Relaxed structures from a DFT study of C substituting for Si at the Σ11 (113)[1-10] symmetric tilt grain boundary in fluorite NiSi2

They can include metastable forms and reference structures, such as a clean host or a free molecule. Learned potentials proposed many of the starting structures, and made any amorphous part.

A periodic cell (CNi42Si83), relaxed in r2SCAN with the first 21 atoms held:
126
Lattice="5.7128 -6.3158 0 5.7128 6.3158 0 0 0 23.3645" pbc="T T T"
Si 3.197 -3.366 0
Si 7.006 -3.366 0
Si 5.135 -1.866 0
Si 8.944 -1.866 0
Ni 1.745 0.496 0
Ni 5.553 0.496 0
Ni 9.362 0.496 0
Si 5.102 2.95 0
Si 7.039 4.45 0
Si 3.672 -0.09 1.33
Si 7.48 -0.09 1.33
Si 11.289 -0.09 1.33
Ni 3.865 -2.356 1.942
Ni 7.674 -2.356 1.942
Ni 5.769 3.96 1.942
Ni 3.865 -2.356 21.422
Ni 7.674 -2.356 21.422
Ni 5.769 3.96 21.422
Si 3.672 -0.09 22.034
Si 7.48 -0.09 22.034
Si 11.289 -0.09 22.034
Si 1.862 1.623 2.096
Si 5.672 1.623 2.095
Si 9.483 1.623 2.099
Si 5.742 -2.884 3.071
Si 3.836 3.433 3.07
Si 7.645 3.433 3.069
Ni 5.696 -5.234 3.37
Ni 3.786 1.079 3.355
Ni 7.595 1.079 3.357
Si 3.812 -1.193 3.872
Si 7.62 -1.194 3.875
Si 5.715 5.126 3.873
Si 1.896 0.534 4.596
Si 5.696 0.526 4.582
Si 9.505 0.527 4.588
Ni 1.913 -1.722 5.155
Ni 5.722 -1.729 5.152
Ni 9.53 -1.725 5.156
Si 5.705 -4.036 5.383
Si 3.795 2.281 5.365
Si 7.599 2.281 5.365
Si 3.816 -2.298 6.345
Si 5.718 4.02 6.338
Si 7.63 -2.298 6.353
Ni 1.907 1.715 6.581
Ni 5.692 1.704 6.555
Ni 9.499 1.709 6.558
Si 5.722 -0.555 7.131
Si 1.909 -0.539 7.131
Si 9.524 -0.552 7.152
Si 5.703 -5.144 7.833
Si 7.602 1.169 7.84
Si 3.811 1.189 7.88
Ni 3.813 -1.095 8.348
Ni 7.635 -1.106 8.346
Ni 5.715 5.218 8.339
Si 5.671 2.889 8.624
Si 3.759 -3.453 8.652
Si 7.638 -3.456 8.701
Si 5.758 -1.668 9.588
Si 1.903 -1.642 9.593
Ni 5.649 -3.98 9.741
Si 9.562 -1.644 9.723
Ni 7.505 2.349 9.757
Ni 3.838 2.313 9.87
Si 7.723 0.081 10.348
Si 3.935 -0.017 10.392
Si 0.08 0.07 10.378
Si 4.351 -4.378 11.683
Si 6.363 -2.995 11.683
Ni 5.881 -0.633 11.683
Ni 2.041 -0.503 11.684
Ni 9.583 -0.319 11.684
Si 6.283 1.755 11.683
Si 2.532 1.869 11.684
C 4.511 2.287 11.684
Si 8.16 3.387 11.683
Si 3.933 -0.016 12.977
Si 0.079 0.069 12.991
Si 7.721 0.08 13.021
Ni 3.837 2.312 13.498
Ni 5.648 -3.982 13.625
Si 9.564 -1.646 13.644
Ni 7.504 2.347 13.61
Si 5.758 -1.67 13.778
Si 1.902 -1.645 13.774
Si 3.758 -3.453 14.714
Si 7.636 -3.459 14.666
Si 5.67 2.89 14.741
Ni 3.813 -1.098 15.017
Ni 7.635 -1.11 15.019
Ni 5.715 5.216 15.028
Si 5.703 -5.147 15.534
Si 3.81 1.185 15.486
Si 7.603 1.166 15.526
Si 5.722 -0.555 16.234
Si 9.523 -0.553 16.215
Si 1.908 -0.539 16.234
Ni 1.906 1.713 16.786
Ni 5.691 1.702 16.81
Ni 9.498 1.707 16.807
Si 3.816 -2.3 17.021
Si 7.631 -2.301 17.013
Si 5.719 4.017 17.028
Si 5.704 -4.036 17.982
Si 3.794 2.281 18
Si 7.599 2.281 17.999
Ni 1.914 -1.723 18.21
Ni 5.722 -1.73 18.212
Ni 9.531 -1.726 18.209
Si 1.895 0.533 18.77
Si 5.696 0.525 18.783
Si 9.505 0.525 18.776
Si 3.811 -1.191 19.492
Si 7.62 -1.193 19.489
Si 5.715 5.127 19.491
Ni 5.695 -5.234 19.996
Ni 3.785 1.08 20.01
Ni 7.595 1.079 20.008
Si 5.742 -2.885 20.293
Si 3.836 3.432 20.294
Si 7.645 3.432 20.295
Si 1.861 1.623 21.267
Si 5.67 1.623 21.269
Si 9.482 1.623 21.265

A slab (CNi42Si83), relaxed in r2SCAN with the first 21 atoms held:
126
Lattice="5.7128 -6.3158 0 5.7128 6.3158 0 0 0 35.05" pbc="T T F"
Ni 3.911 -2.376 16.39
Ni 7.72 -2.376 16.39
Ni 5.816 3.94 16.39
Si 3.719 -0.104 16.989
Si 7.528 -0.104 16.989
Si 5.624 6.212 16.989
Si 3.239 -3.394 18.323
Si 7.047 -3.394 18.323
Si 5.179 -1.893 18.329
Si 8.988 -1.893 18.329
Ni 1.791 0.472 18.328
Ni 5.599 0.472 18.328
Ni 9.408 0.472 18.328
Si 5.143 2.922 18.323
Si 7.084 4.423 18.329
Si 3.718 -0.099 19.673
Si 7.527 -0.099 19.673
Si 5.623 6.217 19.673
Ni 3.9 -2.373 20.252
Ni 7.709 -2.373 20.252
Ni 5.804 3.943 20.252
Si 5.753 -2.817 6.494
Si 3.849 3.499 6.494
Si 7.658 3.499 6.494
Ni 1.945 -0.484 6.907
Ni 5.753 -0.484 6.906
Ni 9.562 -0.484 6.907
Si 1.939 1.873 7.082
Si 5.747 1.873 7.082
Si 9.556 1.873 7.082
Si 5.754 -6.232 7.937
Si 3.85 0.084 7.937
Si 7.658 0.084 7.937
Ni 5.749 -3.959 8.573
Ni 3.844 2.356 8.574
Ni 7.653 2.356 8.574
Si 1.943 -1.662 8.809
Si 5.751 -1.662 8.808
Si 9.56 -1.662 8.809
Si 3.844 -3.407 9.693
Si 7.653 -3.407 9.693
Si 5.749 2.909 9.693
Ni 3.848 -1.092 10.036
Ni 7.656 -1.091 10.036
Ni 5.752 5.224 10.036
Si 5.744 -5.144 10.487
Si 3.84 1.172 10.487
Si 7.648 1.172 10.487
Si 1.943 -0.553 11.231
Si 5.751 -0.553 11.231
Si 9.56 -0.553 11.231
Ni 1.933 1.722 11.744
Ni 5.742 1.722 11.745
Ni 9.55 1.723 11.745
Si 3.852 -2.287 12.03
Si 7.66 -2.287 12.029
Si 5.756 4.029 12.029
Si 5.742 -4.033 12.956
Si 3.837 2.283 12.956
Si 7.646 2.283 12.956
Ni 1.947 -1.726 13.212
Ni 5.756 -1.726 13.212
Ni 9.564 -1.726 13.212
Si 1.933 0.532 13.732
Si 5.743 0.532 13.732
Si 9.551 0.532 13.732
Si 3.848 -1.198 14.478
Si 7.656 -1.198 14.478
Si 5.752 5.118 14.478
Ni 5.736 -5.24 14.958
Ni 3.831 1.074 14.958
Ni 7.64 1.075 14.959
Si 5.788 -2.894 15.27
Si 3.883 3.422 15.27
Si 7.692 3.422 15.269
Si 1.907 1.607 16.231
Si 5.714 1.608 16.232
Si 9.524 1.607 16.232
Si 1.893 1.611 20.426
Si 5.706 1.613 20.424
Si 9.518 1.614 20.425
Si 5.781 -2.902 21.373
Si 3.867 3.426 21.401
Si 7.676 3.417 21.366
Ni 5.722 -5.234 21.701
Ni 3.818 1.085 21.695
Ni 7.636 1.081 21.686
Si 3.835 -1.193 22.161
Si 7.658 -1.197 22.174
Si 5.72 5.121 22.178
Si 1.922 0.542 22.936
Si 5.735 0.527 22.916
Si 9.539 0.524 22.932
Ni 1.91 -1.727 23.396
Ni 5.771 -1.739 23.401
Ni 9.544 -1.72 23.474
Si 5.738 -4.039 23.722
Si 3.815 2.291 23.715
Si 7.623 2.285 23.694
Si 3.837 -2.319 24.501
Si 5.748 4.019 24.643
Si 7.639 -2.279 24.673
Ni 1.922 1.747 24.929
Ni 5.718 1.724 24.881
Ni 9.53 1.718 24.896
Si 5.773 -0.55 25.393
Si 1.907 -0.548 25.4
Si 9.562 -0.544 25.489
Si 7.592 1.171 26.145
Si 5.753 -5.185 26.197
Si 3.829 1.132 26.157
Ni 3.846 -1.15 26.403
Ni 7.626 -1.057 26.627
Ni 5.768 5.179 26.593
Si 3.819 -3.36 26.898
Si 7.617 -3.369 27.126
Si 5.767 2.875 27.067
Si 1.999 -1.613 27.824
Si 5.658 -1.613 27.843
Si 9.578 -1.744 27.867
Ni 7.743 2.355 28.043
Ni 5.61 -3.92 28.059
Ni 3.826 2.249 28.058
Si 3.828 -0.028 28.523
C 9.597 1.761 28.471
Si 8.552 0.284 28.727

A slab (CNi42Si83), relaxed in r2SCAN with the first 21 atoms held:
126
Lattice="5.7128 -6.3158 0 5.7128 6.3158 0 0 0 35.05" pbc="T T F"
Ni 3.911 -2.376 16.39
Ni 7.72 -2.376 16.39
Ni 5.816 3.94 16.39
Si 3.719 -0.104 16.989
Si 7.528 -0.104 16.989
Si 5.624 6.212 16.989
Si 3.239 -3.394 18.323
Si 7.047 -3.394 18.323
Si 5.179 -1.893 18.329
Si 8.988 -1.893 18.329
Ni 1.791 0.472 18.328
Ni 5.599 0.472 18.328
Ni 9.408 0.472 18.328
Si 5.143 2.922 18.323
Si 7.084 4.423 18.329
Si 3.718 -0.099 19.673
Si 7.527 -0.099 19.673
Si 5.623 6.217 19.673
Ni 3.9 -2.373 20.252
Ni 7.709 -2.373 20.252
Ni 5.804 3.943 20.252
Si 6.691 -2.573 6.215
C 7.731 -1.101 6.522
Si 7.649 3.399 6.541
Ni 1.937 -0.607 6.929
Ni 5.866 -0.51 6.931
Ni 9.443 -0.446 6.925
Si 1.947 1.724 7.221
Si 9.495 1.841 7.244
Si 5.812 1.824 7.255
Si 5.729 -6.23 7.874
Si 3.884 0.022 7.904
Si 7.647 0.098 8.097
Ni 5.726 -3.958 8.516
Ni 3.867 2.296 8.514
Ni 7.658 2.297 8.69
Si 1.94 -1.719 8.838
Si 5.706 -1.701 8.826
Si 9.577 -1.732 8.779
Si 7.665 -3.41 9.615
Si 3.868 -3.413 9.704
Si 5.721 2.901 9.693
Ni 5.751 5.218 10.03
Ni 3.835 -1.11 10.067
Ni 7.646 -1.126 10.066
Si 5.738 -5.151 10.45
Si 3.842 1.157 10.464
Si 7.647 1.133 10.591
Si 1.933 -0.552 11.228
Si 5.738 -0.565 11.246
Si 9.567 -0.573 11.219
Ni 1.929 1.723 11.703
Ni 5.722 1.714 11.762
Ni 9.572 1.705 11.762
Si 3.856 -2.304 12.047
Si 7.657 -2.307 12.037
Si 5.752 4.024 12.032
Si 5.754 -4.034 12.949
Si 3.823 2.282 12.946
Si 7.646 2.278 12.96
Ni 1.944 -1.734 13.209
Ni 5.757 -1.732 13.228
Ni 9.562 -1.732 13.213
Si 1.934 0.526 13.711
Si 5.736 0.525 13.744
Si 9.559 0.52 13.742
Si 3.842 -1.2 14.479
Si 7.658 -1.198 14.479
Si 5.751 5.113 14.477
Ni 5.749 -5.244 14.954
Ni 3.821 1.075 14.953
Ni 7.643 1.076 14.959
Si 5.789 -2.9 15.277
Si 3.882 3.42 15.271
Si 7.692 3.424 15.276
Si 1.907 1.607 16.234
Si 5.713 1.608 16.229
Si 9.529 1.608 16.229
Si 1.894 1.614 20.427
Si 5.702 1.614 20.427
Si 9.513 1.614 20.427
Si 5.775 -2.889 21.382
Si 3.871 3.426 21.382
Si 7.679 3.427 21.383
Ni 5.723 -5.227 21.701
Ni 3.818 1.088 21.7
Ni 7.627 1.088 21.699
Si 3.832 -1.189 22.165
Si 7.64 -1.189 22.165
Si 5.736 5.127 22.165
Si 1.921 0.547 22.941
Si 5.729 0.548 22.94
Si 9.538 0.548 22.94
Ni 1.93 -1.717 23.415
Ni 5.738 -1.717 23.414
Ni 9.547 -1.717 23.414
Si 5.726 -4.017 23.712
Si 3.822 2.299 23.712
Si 7.63 2.299 23.712
Si 3.834 -2.266 24.617
Si 7.642 -2.266 24.617
Si 5.738 4.05 24.617
Ni 1.918 1.758 24.919
Ni 5.726 1.759 24.919
Ni 9.535 1.759 24.919
Si 1.93 -0.53 25.399
Si 5.738 -0.53 25.399
Si 9.547 -0.53 25.399
Si 5.728 -5.105 26.186
Si 3.824 1.211 26.186
Si 7.632 1.211 26.186
Ni 3.834 -1.063 26.529
Ni 7.643 -1.063 26.529
Ni 5.739 5.253 26.529
Si 3.832 -3.354 27.046
Si 7.64 -3.354 27.045
Si 5.736 2.962 27.046
Si 1.925 -1.546 27.979
Si 5.734 -1.546 27.98
Si 9.542 -1.546 27.979
Ni 5.736 -3.908 28.076
Ni 3.831 2.408 28.076
Ni 7.64 2.408 28.076
Si 5.739 -6.204 28.564
Si 3.835 0.112 28.564
Si 7.643 0.112 28.563

A slab (CNi42Si83), relaxed in r2SCAN with the first 21 atoms held:
126
Lattice="5.7128 -6.3158 0 5.7128 6.3158 0 0 0 35.05" pbc="T T F"
Ni 3.911 -2.376 16.39
Ni 7.72 -2.376 16.39
Ni 5.816 3.94 16.39
Si 3.719 -0.104 16.989
Si 7.528 -0.104 16.989
Si 5.624 6.212 16.989
Si 3.239 -3.394 18.323
Si 7.047 -3.394 18.323
Si 5.179 -1.893 18.329
Si 8.988 -1.893 18.329
Ni 1.791 0.472 18.328
Ni 5.599 0.472 18.328
Ni 9.408 0.472 18.328
Si 5.143 2.922 18.323
Si 7.084 4.423 18.329
Si 3.718 -0.099 19.673
Si 7.527 -0.099 19.673
Si 5.623 6.217 19.673
Ni 3.9 -2.373 20.252
Ni 7.709 -2.373 20.252
Ni 5.804 3.943 20.252
Si 5.751 -2.813 6.494
Si 3.846 3.503 6.494
Si 7.656 3.503 6.495
Ni 1.943 -0.481 6.908
Ni 5.752 -0.481 6.907
Ni 9.56 -0.481 6.907
Si 1.937 1.877 7.083
Si 5.746 1.877 7.082
Si 9.554 1.876 7.082
Si 5.752 -6.228 7.938
Si 3.848 0.088 7.937
Si 7.656 0.088 7.938
Ni 5.746 -3.956 8.574
Ni 3.842 2.36 8.574
Ni 7.651 2.36 8.574
Si 1.941 -1.658 8.81
Si 5.749 -1.658 8.809
Si 9.558 -1.658 8.809
Si 3.842 -3.404 9.694
Si 7.651 -3.404 9.694
Si 5.747 2.912 9.694
Ni 3.846 -1.088 10.037
Ni 7.655 -1.088 10.036
Ni 5.75 5.228 10.037
Si 5.742 -5.141 10.488
Si 3.838 1.175 10.487
Si 7.647 1.175 10.488
Si 1.942 -0.55 11.231
Si 5.75 -0.55 11.232
Si 9.558 -0.55 11.231
Ni 1.931 1.726 11.745
Ni 5.739 1.726 11.744
Ni 9.549 1.726 11.744
Si 3.85 -2.284 12.03
Si 7.659 -2.284 12.03
Si 5.754 4.031 12.03
Si 5.74 -4.031 12.956
Si 3.836 2.285 12.956
Si 7.644 2.285 12.955
Ni 1.946 -1.724 13.211
Ni 5.754 -1.724 13.213
Ni 9.563 -1.724 13.213
Si 1.932 0.534 13.732
Si 5.74 0.535 13.731
Si 9.55 0.535 13.732
Si 3.846 -1.197 14.479
Si 7.655 -1.196 14.479
Si 5.751 5.119 14.479
Ni 5.734 -5.239 14.959
Ni 3.83 1.077 14.958
Ni 7.638 1.076 14.956
Si 5.787 -2.893 15.269
Si 3.883 3.423 15.269
Si 7.691 3.422 15.268
Si 1.905 1.607 16.232
Si 5.714 1.607 16.232
Si 9.52 1.607 16.233
Si 1.899 1.619 20.427
Si 5.701 1.612 20.428
Si 9.508 1.612 20.417
Si 5.771 -2.893 21.372
Si 3.877 3.405 21.398
Si 7.678 3.429 21.408
Ni 5.72 -5.233 21.667
Ni 3.818 1.084 21.684
Ni 7.625 1.086 21.693
Si 3.819 -1.183 22.171
Si 7.641 -1.189 22.165
Si 5.771 5.122 22.174
Si 1.926 0.528 22.924
Si 9.543 0.542 22.922
Si 5.714 0.556 22.961
Ni 5.708 -1.719 23.395
Ni 9.592 -1.719 23.39
Ni 1.95 -1.725 23.472
Si 5.702 -4.028 23.672
Si 7.642 2.285 23.714
Si 3.839 2.267 23.766
Si 7.647 -2.322 24.474
Si 3.853 -2.293 24.667
Si 5.75 4.032 24.67
Ni 1.859 1.74 24.831
Ni 9.534 1.72 24.917
Ni 5.779 1.762 24.915
Si 9.628 -0.565 25.39
Si 5.675 -0.52 25.43
Si 2.048 -0.492 25.48
Si 5.737 -5.14 26.116
Si 7.619 1.111 26.142
Ni 7.689 -1.165 26.36
Ni 5.791 5.264 26.619
Ni 3.895 -1.248 26.693
Si 7.763 -3.428 26.842
Si 5.687 2.871 27.045
Si 3.899 -3.543 27.113
Si 5.936 -1.701 27.774
Si 9.503 -1.573 27.813
Si 1.919 -1.85 27.868
Ni 5.925 -3.986 28.066
Si 3.403 0.363 28.06
Ni 7.629 2.2 28.079
Ni 3.803 2.523 28.209
C 2.068 1.601 28.371
Si 7.671 -0.068 28.5
Si 0.761 0.176 28.589

A slab (CNi42Si83), relaxed in r2SCAN with the first 21 atoms held:
126
Lattice="5.7128 -6.3158 0 5.7128 6.3158 0 0 0 35.05" pbc="T T F"
Ni 3.911 -2.376 16.39
Ni 7.72 -2.376 16.39
Ni 5.816 3.94 16.39
Si 3.719 -0.104 16.989
Si 7.528 -0.104 16.989
Si 5.624 6.212 16.989
Si 3.239 -3.394 18.323
Si 7.047 -3.394 18.323
Si 5.179 -1.893 18.329
Si 8.988 -1.893 18.329
Ni 1.791 0.472 18.328
Ni 5.599 0.472 18.328
Ni 9.408 0.472 18.328
Si 5.143 2.922 18.323
Si 7.084 4.423 18.329
Si 3.718 -0.099 19.673
Si 7.527 -0.099 19.673
Si 5.623 6.217 19.673
Ni 3.9 -2.373 20.252
Ni 7.709 -2.373 20.252
Ni 5.804 3.943 20.252
Si 4.284 3.722 6.284
Si 7.841 3.434 6.529
C 2.875 2.742 6.577
Ni 9.556 -0.456 6.92
Ni 1.952 -0.642 6.985
Ni 5.786 -0.261 7.014
Si 5.93 1.968 7.034
Si 1.792 1.591 7.293
Si 9.516 1.827 7.256
Si 5.723 -6.294 7.953
Si 3.844 0.026 7.979
Si 7.698 0.113 8.021
Ni 3.854 2.396 8.425
Ni 5.727 -4.007 8.55
Ni 7.644 2.344 8.675
Si 5.74 -1.692 8.752
Si 9.544 -1.645 8.833
Si 1.95 -1.717 8.901
Si 7.638 -3.401 9.649
Si 3.871 -3.387 9.705
Si 5.709 2.915 9.671
Ni 3.849 -1.086 10.077
Ni 7.664 -1.123 10.069
Ni 5.737 5.224 10.06
Si 3.842 1.194 10.406
Si 5.738 -5.143 10.5
Si 7.64 1.14 10.54
Si 5.754 -0.568 11.222
Si 1.938 -0.55 11.245
Si 9.558 -0.549 11.251
Ni 1.95 1.732 11.703
Ni 5.711 1.719 11.722
Ni 9.555 1.728 11.755
Si 7.66 -2.296 12.046
Si 5.746 4.018 12.042
Si 3.853 -2.284 12.054
Si 5.754 -4.029 12.948
Si 7.631 2.285 12.944
Si 3.831 2.284 12.953
Ni 1.936 -1.728 13.218
Ni 5.76 -1.727 13.219
Ni 9.564 -1.726 13.224
Si 1.938 0.535 13.716
Si 5.731 0.531 13.721
Si 9.552 0.532 13.742
Si 3.845 -1.2 14.48
Si 7.656 -1.195 14.483
Si 5.75 5.121 14.486
Ni 7.632 1.082 14.95
Ni 5.745 -5.234 14.951
Ni 3.826 1.075 14.956
Si 5.791 -2.891 15.276
Si 3.882 3.419 15.276
Si 7.689 3.426 15.273
Si 1.907 1.609 16.235
Si 5.71 1.608 16.231
Si 9.523 1.609 16.227
Si 1.895 1.614 20.426
Si 5.703 1.614 20.427
Si 9.512 1.614 20.426
Si 5.775 -2.887 21.382
Si 3.87 3.428 21.382
Si 7.679 3.429 21.382
Ni 5.723 -5.226 21.699
Ni 3.818 1.089 21.699
Ni 7.627 1.09 21.698
Si 3.832 -1.187 22.164
Si 7.64 -1.187 22.164
Si 5.736 5.128 22.164
Si 1.92 0.55 22.94
Si 5.729 0.55 22.939
Si 9.538 0.55 22.94
Ni 1.93 -1.715 23.413
Ni 5.738 -1.715 23.413
Ni 9.547 -1.715 23.413
Si 5.726 -4.015 23.711
Si 3.822 2.301 23.711
Si 7.63 2.301 23.711
Si 3.834 -2.263 24.616
Si 7.642 -2.264 24.616
Si 5.738 4.052 24.616
Ni 1.917 1.761 24.918
Ni 5.726 1.761 24.918
Ni 9.534 1.761 24.918
Si 1.929 -0.528 25.398
Si 5.738 -0.528 25.398
Si 9.547 -0.528 25.398
Si 5.728 -5.103 26.185
Si 3.823 1.213 26.185
Si 7.632 1.213 26.185
Ni 3.833 -1.061 26.528
Ni 7.642 -1.061 26.528
Ni 5.738 5.255 26.528
Si 3.831 -3.351 27.044
Si 7.64 -3.352 27.044
Si 5.736 2.964 27.045
Si 1.924 -1.543 27.978
Si 5.733 -1.543 27.978
Si 9.542 -1.542 27.978
Ni 5.735 -3.906 28.075
Ni 3.831 2.41 28.075
Ni 7.639 2.41 28.075
Si 5.739 -6.201 28.563
Si 3.835 0.115 28.563
Si 7.643 0.115 28.563
